Relaxed surfaces of Sc10Ge3Te3 (P-62m)

Miller indices refer to the conventional cell with roughly a = 8.2 Å, c = 5.8 Å. A slab's termination, or an adsorbate's site, needn't be the most stable one. Unless it was free, the lattice is the bulk crystal's, which may come from another functional.

A (0001) slab with Sc3Te3 beyond the crystal's formula (Ge6Sc23Te9, net moment 10.5 μB), relaxed in r2SCAN+rVV10:
38
Lattice="8.2125 0 0 -4.1062 7.1122 0 0 0 26.4684" pbc="T T F"
Te 4.979 0 7.197
Te 1.617 2.8 7.197
Te -2.49 4.312 7.197
Sc 1.975 0 7.764
Sc -0.987 1.71 7.764
Sc 3.119 5.402 7.764
Sc 4.106 2.371 8.835
Sc 0 4.741 8.835
Ge 3.157 0 10.357
Sc 6.157 0 10.378
Sc 1.028 1.78 10.378
Ge -1.578 2.734 10.357
Ge 2.528 4.378 10.357
Sc -3.079 5.332 10.378
Sc 4.106 2.371 11.723
Sc 0 4.741 11.723
Sc 2.036 0 13.234
Te 5.015 0 13.234
Sc -1.018 1.763 13.234
Te 1.599 2.769 13.234
Te -2.507 4.343 13.234
Sc 3.088 5.349 13.234
Sc 4.106 2.371 14.746
Sc 0 4.741 14.746
Ge 3.157 0 16.111
Sc 6.157 0 16.09
Sc 1.028 1.78 16.09
Ge -1.578 2.734 16.111
Ge 2.528 4.378 16.111
Sc -3.079 5.332 16.09
Sc 4.106 2.371 17.634
Sc 0 4.741 17.634
Sc 1.975 0 18.704
Sc -0.987 1.71 18.704
Sc 3.119 5.402 18.704
Te 4.979 0 19.272
Te 1.617 2.8 19.272
Te -2.49 4.312 19.272

A (0001) slab with Sc4Te6 beyond the crystal's formula (Ge12Sc44Te18, net moment 19.1 μB), relaxed in r2SCAN+rVV10:
74
Lattice="8.2125 0 0 0 14.2244 0 0 0 26.4684" pbc="T T F"
Te 5.14 0 7.173
Te 5.702 4.294 7.187
Te 0.869 7.112 7.219
Te 5.702 9.93 7.187
Te 1.607 2.716 7.267
Te 1.607 11.509 7.267
Sc 3.077 5.329 7.74
Sc 3.077 8.896 7.74
Sc 7.201 1.83 7.783
Sc 5.89 7.112 7.848
Sc 7.201 12.394 7.783
Sc 4.083 2.252 8.794
Sc 8.211 4.747 8.838
Sc 8.211 9.477 8.838
Sc 4.083 11.972 8.794
Sc 1.053 1.739 10.329
Sc 1.053 12.486 10.329
Ge 3.204 0 10.397
Sc 6.203 0 10.359
Ge 6.65 2.728 10.359
Ge 2.522 4.37 10.36
Sc 5.13 5.302 10.369
Sc 2.06 7.112 10.36
Ge 7.242 7.112 10.381
Sc 5.13 8.923 10.369
Ge 2.522 9.854 10.36
Ge 6.65 11.496 10.359
Sc 4.119 2.371 11.718
Sc 0.007 4.731 11.735
Sc 0.007 9.494 11.735
Sc 4.119 11.853 11.718
Sc 2.061 0 13.234
Te 5.026 0 13.234
Sc 7.207 1.75 13.234
Te 1.612 2.757 13.234
Te 5.705 4.34 13.234
Sc 3.089 5.35 13.234
Te 0.909 7.112 13.234
Sc 6.137 7.112 13.234
Sc 3.089 8.874 13.234
Te 5.705 9.884 13.234
Te 1.612 11.467 13.234
Sc 7.207 12.474 13.234
Sc 0.007 4.731 14.734
Sc 0.007 9.494 14.734
Sc 4.119 2.371 14.75
Sc 4.119 11.853 14.75
Ge 3.204 0 16.071
Sc 6.203 0 16.11
Sc 1.053 1.739 16.139
Ge 6.65 2.728 16.11
Ge 2.522 4.37 16.108
Sc 5.13 5.302 16.099
Sc 2.06 7.112 16.109
Ge 7.242 7.112 16.087
Sc 5.13 8.923 16.099
Ge 2.522 9.854 16.108
Ge 6.65 11.496 16.11
Sc 1.053 12.486 16.139
Sc 8.211 4.747 17.631
Sc 8.211 9.477 17.631
Sc 4.083 2.252 17.674
Sc 4.083 11.972 17.674
Sc 5.89 7.112 18.621
Sc 7.201 1.83 18.685
Sc 3.077 5.329 18.729
Sc 3.077 8.896 18.729
Sc 7.201 12.394 18.685
Te 1.607 2.716 19.201
Te 0.869 7.112 19.249
Te 1.607 11.509 19.201
Te 5.14 0 19.296
Te 5.702 4.294 19.281
Te 5.702 9.93 19.281

A (0001) slab with Sc2Te6 beyond the crystal's formula (Ge12Sc42Te18, net moment 18 μB), relaxed in r2SCAN+rVV10:
72
Lattice="8.2125 0 0 0 14.2244 0 0 0 26.4684" pbc="T T F"
Te 1.537 2.725 7.215
Te 1.537 11.5 7.215
Te 4.923 0 7.265
Te 5.697 4.412 7.328
Te 5.697 9.812 7.328
Te 1.132 7.112 7.374
Sc 7.138 1.758 7.745
Sc 6.465 7.112 7.704
Sc 7.138 12.466 7.745
Sc 1.916 0 7.766
Sc 4.01 2.472 8.806
Sc 0.133 4.745 8.796
Sc 0.133 9.48 8.796
Sc 4.01 11.752 8.806
Ge 3.123 0 10.349
Sc 5.145 5.306 10.327
Sc 2.062 7.112 10.29
Sc 5.145 8.918 10.327
Sc 6.136 0 10.378
Sc 1 1.778 10.376
Ge 6.626 2.724 10.362
Ge 2.531 4.381 10.421
Ge 7.258 7.112 10.38
Ge 2.531 9.844 10.421
Ge 6.626 11.5 10.362
Sc 1 12.447 10.376
Sc 4.103 2.36 11.72
Sc 8.202 4.745 11.727
Sc 8.202 9.48 11.727
Sc 4.103 11.864 11.72
Sc 2.013 0 13.234
Te 5.005 0 13.234
Sc 7.195 1.753 13.234
Te 1.593 2.771 13.234
Te 5.696 4.34 13.234
Sc 3.083 5.337 13.234
Te 0.917 7.112 13.234
Sc 6.131 7.112 13.234
Sc 3.083 8.887 13.234
Te 5.696 9.885 13.234
Te 1.593 11.453 13.234
Sc 7.195 12.471 13.234
Sc 4.103 2.36 14.748
Sc 8.202 4.745 14.741
Sc 8.202 9.48 14.741
Sc 4.103 11.864 14.748
Ge 2.531 4.381 16.047
Ge 2.531 9.844 16.047
Ge 3.123 0 16.119
Sc 6.136 0 16.091
Sc 1 1.778 16.092
Ge 6.626 2.724 16.106
Sc 5.145 5.306 16.141
Ge 7.258 7.112 16.088
Sc 5.145 8.918 16.141
Ge 6.626 11.5 16.106
Sc 1 12.447 16.092
Sc 2.062 7.112 16.179
Sc 4.01 2.472 17.662
Sc 0.133 4.745 17.672
Sc 0.133 9.48 17.672
Sc 4.01 11.752 17.662
Sc 1.916 0 18.703
Sc 7.138 1.758 18.723
Sc 7.138 12.466 18.723
Sc 6.465 7.112 18.765
Te 5.697 4.412 19.14
Te 1.132 7.112 19.094
Te 5.697 9.812 19.14
Te 4.923 0 19.204
Te 1.537 2.725 19.253
Te 1.537 11.5 19.253

A (0001) slab with Sc4Te6 beyond the crystal's formula (Ge12Sc44Te18, net moment 20.3 μB), relaxed in r2SCAN+rVV10:
74
Lattice="8.2125 0 0 0 14.2244 0 0 0 26.4684" pbc="T T F"
Te 1.683 11.365 7.079
Te 5.028 0.013 7.235
Te 1.595 2.711 7.227
Te 5.579 4.357 7.232
Te 0.903 7.151 7.207
Te 5.763 9.871 7.232
Sc 7.144 1.892 7.81
Sc 2.959 5.282 7.812
Sc 6.209 7.079 7.803
Sc 3.144 8.803 7.75
Sc 7.343 12.6 7.812
Sc 1.952 14.164 7.773
Sc 0.045 9.511 8.837
Sc 4.119 11.84 8.819
Sc 4.068 2.356 8.867
Ge 3.142 0 10.365
Sc 1.01 1.781 10.372
Ge 6.578 2.688 10.408
Ge 2.591 4.371 10.41
Sc 5.148 5.342 10.365
Sc 2.044 7.11 10.385
Ge 7.246 7.184 10.393
Sc 5.137 8.918 10.376
Ge 2.536 9.842 10.351
Ge 6.641 11.501 10.367
Sc 1.031 12.442 10.391
Sc 6.134 14.217 10.366
Sc 0 4.747 11.492
Sc 0.005 9.482 11.745
Sc 4.099 11.853 11.723
Sc 4.096 2.375 11.768
Sc 2.008 0.029 13.234
Sc 7.179 1.759 13.234
Te 1.551 2.82 13.234
Te 5.772 4.361 13.234
Sc 3.123 5.342 13.234
Te 0.9 7.055 13.234
Sc 6.153 7.127 13.234
Sc 3.075 8.856 13.234
Te 5.693 9.891 13.234
Te 1.605 11.461 13.234
Sc 7.195 12.465 13.234
Te 5 14.212 13.234
Sc 4.096 2.375 14.7
Sc 0.005 9.482 14.723
Sc 4.099 11.853 14.745
Sc 0 4.747 14.976
Ge 3.142 0 16.103
Sc 1.01 1.781 16.096
Ge 6.578 2.688 16.06
Ge 2.591 4.371 16.059
Sc 5.148 5.342 16.103
Sc 2.044 7.11 16.084
Ge 7.246 7.184 16.076
Sc 5.137 8.918 16.092
Ge 2.536 9.842 16.118
Ge 6.641 11.501 16.101
Sc 1.031 12.442 16.078
Sc 6.134 14.217 16.102
Sc 4.068 2.356 17.602
Sc 0.045 9.511 17.632
Sc 4.119 11.84 17.649
Sc 7.144 1.892 18.659
Sc 2.959 5.282 18.657
Sc 6.209 7.079 18.665
Sc 3.144 8.803 18.718
Sc 7.343 12.6 18.657
Sc 1.952 14.164 18.695
Te 5.028 0.013 19.233
Te 1.595 2.711 19.241
Te 5.579 4.357 19.236
Te 5.763 9.871 19.237
Te 0.903 7.151 19.261
Te 1.683 11.365 19.389
